Relaxed crystal structures

LiB2H7 (C2), relaxed in r2SCAN:
{"group": "C2", "cell": {"a": 5.479, "b": 6.468, "c": 5.691, "beta": 116.62}, "sites": [["Li", "2b", 0, 0.784, 0.5], ["B", "4c", 0.1387, 0.0714, 0.209], ["H", "2a", 0, 0.1828, 0], ["H", "4c", 0.117, 0.1979, 0.3562], ["H", "4c", 0.3648, 0.0556, 0.224], ["H", "4c", 0.0437, 0.9069, 0.2196]]}

Li2(B2H7)(BH4) (P1), relaxed in r2SCAN:
{"group": "P1", "cell": {"a": 4.297, "b": 4.238, "c": 7.356, "alpha": 96.63, "beta": 88.21, "gamma": 82.96}, "sites": [["Li", "1a", 0.5513, 0.0167, 0.3262], ["Li", "1a", 0.0974, 0.6116, 0.7147], ["B", "1a", 0.0776, -0.0034, 0.1402], ["B", "1a", -0.0375, 0.189, 0.8868], ["B", "1a", 0.5595, 0.5691, 0.4872], ["H", "1a", -0.0055, 0.2535, 0.0622], ["H", "1a", 0.1011, 0.1605, 0.2846], ["H", "1a", 0.2163, 0.1854, 0.8104], ["H", "1a", 0.3212, 0.8453, 0.0792], ["H", "1a", 0.7871, 0.4333, 0.8811], ["H", "1a", 0.8715, 0.8308, 0.1467], ["H", "1a", 0.8234, 0.9673, 0.8383], ["H", "1a", 0.5258, 0.3418, 0.5694], ["H", "1a", 0.5383, 0.5011, 0.3229], ["H", "1a", 0.8157, 0.6584, 0.5113], ["H", "1a", 0.3576, 0.7936, 0.5382]]}

Li3(B2H7)(BH4)2 (P1), relaxed in r2SCAN:
{"group": "P1", "cell": {"a": 4.33, "b": 4.29, "c": 10.143, "alpha": 83.64, "beta": 100.56, "gamma": 86.49}, "sites": [["Li", "1a", 0.664, 0.873, 0.233], ["Li", "1a", 0.2986, 0.3053, 0.4936], ["Li", "1a", 1.0276, 0.7274, 0.7853], ["B", "1a", 0.1208, 0.9345, 0.0977], ["B", "1a", 0.9552, 0.2319, 0.9087], ["B", "1a", 0.7072, 0.367, 0.3452], ["B", "1a", 0.391, 0.7639, 0.6196], ["H", "1a", 0.0319, 0.2208, 0.0395], ["H", "1a", 0.2054, 0.0335, 0.205], ["H", "1a", 0.3326, 0.8035, 0.0572], ["H", "1a", 0.9016, 0.7766, 0.098], ["H", "1a", 0.191, 0.276, 0.864], ["H", "1a", 0.7764, 0.4651, 0.8988], ["H", "1a", 0.8049, 0.0273, 0.8651], ["H", "1a", 0.7354, 0.1251, 0.4224], ["H", "1a", 0.7045, 0.3196, 0.2291], ["H", "1a", 0.9229, 0.5302, 0.3778], ["H", "1a", 0.4626, 0.5227, 0.3456], ["H", "1a", 0.2663, 0.5278, 0.6532], ["H", "1a", 0.2865, 0.8484, 0.5002], ["H", "1a", 0.674, 0.7004, 0.6337], ["H", "1a", 0.3316, 0.969, 0.6875]]}

Li2(B2H7)(BH4) (Cmmm), relaxed in r2SCAN:
{"group": "Cmmm", "cell": {"a": 7.911, "b": 11.146, "c": 6.731}, "sites": [["Li", "8m", 0.25, 0.25, 0.2364], ["B", "4i", 0, 0.2463, 0], ["B", "8q", 0.2383, 0.097, 0.5], ["H", "4h", 0.3319, 0, 0.5], ["H", "8n", 0, 0.3102, 0.1477], ["H", "8p", 0.1222, 0.1792, 0], ["H", "8q", 0.1369, 0.3398, 0.5], ["H", "16r", 0.1546, 0.107, 0.3521]]}

Li2(B2H7)(BH4) (Cmmm), relaxed in r2SCAN:
{"group": "Cmmm", "cell": {"a": 7.902, "b": 8.102, "c": 8.377}, "sites": [["Li", "8m", 0.25, 0.25, 0.3084], ["B", "8o", 0.2647, 0, 0.1298], ["B", "4j", 0, 0.2405, 0.5], ["H", "4g", 0.1711, 0, 0], ["H", "8o", 0.1417, 0, 0.2165], ["H", "16r", 0.3501, 0.1218, 0.1409], ["H", "8q", 0.1228, 0.1487, 0.5], ["H", "8n", 0, 0.3286, 0.3822]]}

Li3(B2H7)(BH4)2 (Cmmm), relaxed in r2SCAN:
{"group": "Cmmm", "cell": {"a": 7.865, "b": 30.048, "c": 6.62}, "sites": [["Li", "8m", 0.25, 0.25, 0.2371], ["Li", "16r", 0.249, 0.0628, 0.2436], ["B", "8q", 0.2391, 0.121, 0.5], ["B", "8q", 0.2382, 0.1928, 0.5], ["B", "4i", 0, 0.2487, 0], ["B", "4i", 0, 0.0665, 0], ["B", "4i", 0, 0.5641, 0], ["B", "4h", 0.2448, 0, 0.5], ["H", "8q", 0.3335, 0.157, 0.5], ["H", "8q", 0.3647, 0.0975, 0.5], ["H", "8q", 0.3633, 0.2164, 0.5], ["H", "16r", 0.1555, 0.1172, 0.3495], ["H", "16r", 0.1543, 0.1964, 0.3496], ["H", "8p", 0.1225, 0.2237, 0], ["H", "8n", 0, 0.2723, 0.15], ["H", "8p", 0.1232, 0.0912, 0], ["H", "8n", 0, 0.0427, 0.1499], ["H", "8p", 0.3772, 0.0392, 0], ["H", "8n", 0, 0.5878, 0.1499], ["H", "8q", 0.1512, 0.0323, 0.5], ["H", "8o", 0.3368, 0, 0.351]]}

Li2(B2H7)(BH4) (Pmn21), relaxed in r2SCAN:
{"group": "Pmn2_1", "cell": {"a": 6.774, "b": 7.042, "c": 6.063}, "sites": [["Li", "4b", 0.2477, 0.6675, 0], ["B", "2a", 0, 0.1595, 0.3078], ["B", "2a", 0, 0.8978, 0.1273], ["B", "2a", 0, 0.5072, 0.7381], ["H", "2a", 0, 0.9747, 0.3225], ["H", "2a", 0, 0.1658, 0.5082], ["H", "2a", 0, 0.7397, 0.2111], ["H", "4b", 0.1475, 0.2249, 0.228], ["H", "4b", 0.1474, 0.9297, 0.0248], ["H", "2a", 0, 0.5149, 0.5369], ["H", "2a", 0, 0.6712, 0.8002], ["H", "4b", 0.1461, 0.4227, 0.8066]]}

Li5(B2H7)2(BH4)3 (P21/c), relaxed in r2SCAN:
{"group": "P2_1/n", "cell": {"a": 4.933, "b": 37.899, "c": 6.678, "beta": 89.98}, "sites": [["Li", "4e", 0.9778, 0.211, 0.8064], ["Li", "4e", 0.0012, 0.2123, 0.3124], ["Li", "4e", 0.4823, 0.0778, 0.7506], ["Li", "4e", 0.5116, 0.0771, 0.2442], ["Li", "4e", 1.004, -0.0003, 0.2494], ["B", "4e", 0.1983, 0.1705, 0.0452], ["B", "4e", 0.8173, 0.1716, 0.5545], ["B", "4e", 0.7345, 0.2482, 0.0604], ["B", "4e", 0.7032, 0.1183, 0.5118], ["B", "4e", 0.324, 0.1177, 0.0026], ["B", "4e", 0.2375, 0.0395, 0.4958], ["B", "4e", 0.7453, 0.038, 1.0013], ["H", "4e", 0.3959, 0.1505, 0.9849], ["H", "4e", 0.9697, 0.162, 0.0084], ["H", "4e", 0.2452, 0.1765, 0.2193], ["H", "4e", 0.7123, 0.1801, 0.3993], ["H", "4e", 0.055, 0.1804, 0.5625], ["H", "4e", 0.6892, 0.1809, 0.699], ["H", "4e", 0.2842, 0.1942, 0.9407], ["H", "4e", 0.7538, 0.2161, 0.0619], ["H", "4e", 0.3444, 0.2388, 0.7063], ["H", "4e", 0.3411, 0.2392, 0.4111], ["H", "4e", 0.9913, 0.2457, 0.5614], ["H", "4e", 0.8945, 0.1391, 0.575], ["H", "4e", 0.4719, 0.126, 0.5452], ["H", "4e", 0.7564, 0.1125, 0.3386], ["H", "4e", 0.2204, 0.1087, 0.1575], ["H", "4e", 0.5629, 0.1096, 0.9935], ["H", "4e", 0.1969, 0.1082, 0.8578], ["H", "4e", 0.7908, 0.0949, 0.6178], ["H", "4e", 0.2597, 0.0715, 0.4894], ["H", "4e", 0.855, 0.0495, 0.851], ["H", "4e", 0.8581, 0.0511, 0.1464], ["H", "4e", 0.5041, 0.0452, 1.0006], ["H", "4e", 0.7559, 0.0059, 1.0069], ["H", "4e", 0.3486, 0.0258, 0.3521], ["H", "4e", 0.3415, 0.0276, 0.6477], ["H", "4e", 0.9941, 0.0337, 0.4948]]}

Li5(B2H7)2(BH4)3 (P21/c), relaxed in r2SCAN:
{"group": "P2_1/n", "cell": {"a": 5.072, "b": 37.422, "c": 6.613, "beta": 89.66}, "sites": [["Li", "4e", 0.0124, 0.0024, 0.2519], ["Li", "4e", 0.4592, 0.1343, 0.7141], ["Li", "4e", 0.4795, 0.1334, 0.2072], ["Li", "4e", -0.0273, 0.2111, 0.2157], ["Li", "4e", -0.0294, 0.2112, 0.7162], ["B", "4e", 0.2167, 0.0369, 0.9875], ["B", "4e", 0.8266, 0.0411, 0.508], ["B", "4e", 0.6905, 0.0942, 0.4756], ["B", "4e", 0.2957, 0.0928, 0.9598], ["B", "4e", 0.2114, 0.1712, 0.4596], ["B", "4e", 0.7189, 0.1739, 0.9666], ["B", "4e", 0.2295, 0.2499, 0.9657], ["H", "4e", 0.3527, 0.0611, 0.8945], ["H", "4e", 0.98, 0.04, 0.979], ["H", "4e", 0.3034, 0.0316, 0.1539], ["H", "4e", 0.7249, 0.0333, 0.3506], ["H", "4e", 0.0613, 0.0337, 0.5108], ["H", "4e", 0.7074, 0.0296, 0.6521], ["H", "4e", 0.3059, 0.0151, 0.8701], ["H", "4e", 0.8838, 0.0744, 0.5398], ["H", "4e", 0.4689, 0.0847, 0.5108], ["H", "4e", 0.7384, 0.1008, 0.3007], ["H", "4e", 0.1981, 0.0975, 0.1236], ["H", "4e", 0.5269, 0.1016, 0.9542], ["H", "4e", 0.1659, 0.1057, 0.8256], ["H", "4e", 0.7666, 0.1183, 0.5828], ["H", "4e", 0.2366, 0.1388, 0.4546], ["H", "4e", 0.8264, 0.1622, 0.8152], ["H", "4e", 0.825, 0.1604, 0.1134], ["H", "4e", 0.4836, 0.167, 0.9651], ["H", "4e", 0.7318, 0.2064, 0.9725], ["H", "4e", 0.3155, 0.1851, 0.3127], ["H", "4e", 0.3129, 0.1837, 0.6113], ["H", "4e", -0.0258, 0.1765, 0.4613], ["H", "4e", 0.1222, 0.2624, 0.1157], ["H", "4e", 0.124, 0.2626, 0.8166], ["H", "4e", 0.4649, 0.2566, 0.9657], ["H", "4e", 0.215, 0.2175, 0.965]]}

Li5(B2H7)2(BH4)3 (Cmmm), relaxed in r2SCAN:
{"group": "Cmmm", "cell": {"a": 7.884, "b": 52.336, "c": 6.662}, "sites": [["Li", "8m", 0.25, 0.25, 0.237], ["Li", "16r", 0.25, 0.1433, 0.2369], ["Li", "16r", 0.2489, 0.036, 0.2435], ["B", "8q", 0.2391, 0.0693, 0.5], ["B", "8q", 0.2383, 0.1105, 0.5], ["B", "8q", 0.2619, 0.176, 0.5], ["B", "8q", 0.2619, 0.2173, 0.5], ["B", "4i", 0, 0.0382, 0], ["B", "4i", 0, 0.5368, 0], ["B", "4i", 0, 0.1426, 0], ["B", "4i", 0, 0.644, 0], ["B", "4i", 0, 0.2508, 0], ["B", "4h", 0.2445, 0, 0.5], ["H", "8q", 0.333, 0.09, 0.5], ["H", "8q", 0.3647, 0.0559, 0.5], ["H", "8q", 0.3632, 0.1241, 0.5], ["H", "16r", 0.1557, 0.0671, 0.3504], ["H", "16r", 0.1545, 0.1126, 0.3505], ["H", "8q", 0.1677, 0.1966, 0.5], ["H", "8q", 0.1367, 0.1625, 0.5], ["H", "8q", 0.1367, 0.2307, 0.5], ["H", "16r", 0.3457, 0.1739, 0.3506], ["H", "16r", 0.3457, 0.2194, 0.3506], ["H", "8p", 0.123, 0.0524, 0], ["H", "8n", 0, 0.0245, 0.1489], ["H", "8p", 0.3774, 0.0225, 0], ["H", "8n", 0, 0.5504, 0.149], ["H", "8p", 0.1224, 0.1282, 0], ["H", "8n", 0, 0.1562, 0.1491], ["H", "8p", 0.3776, 0.1584, 0], ["H", "8n", 0, 0.6304, 0.1491], ["H", "8p", 0.1224, 0.2651, 0], ["H", "8n", 0, 0.2372, 0.1491], ["H", "8q", 0.1513, 0.0185, 0.5], ["H", "8o", 0.3365, 0, 0.3519]]}
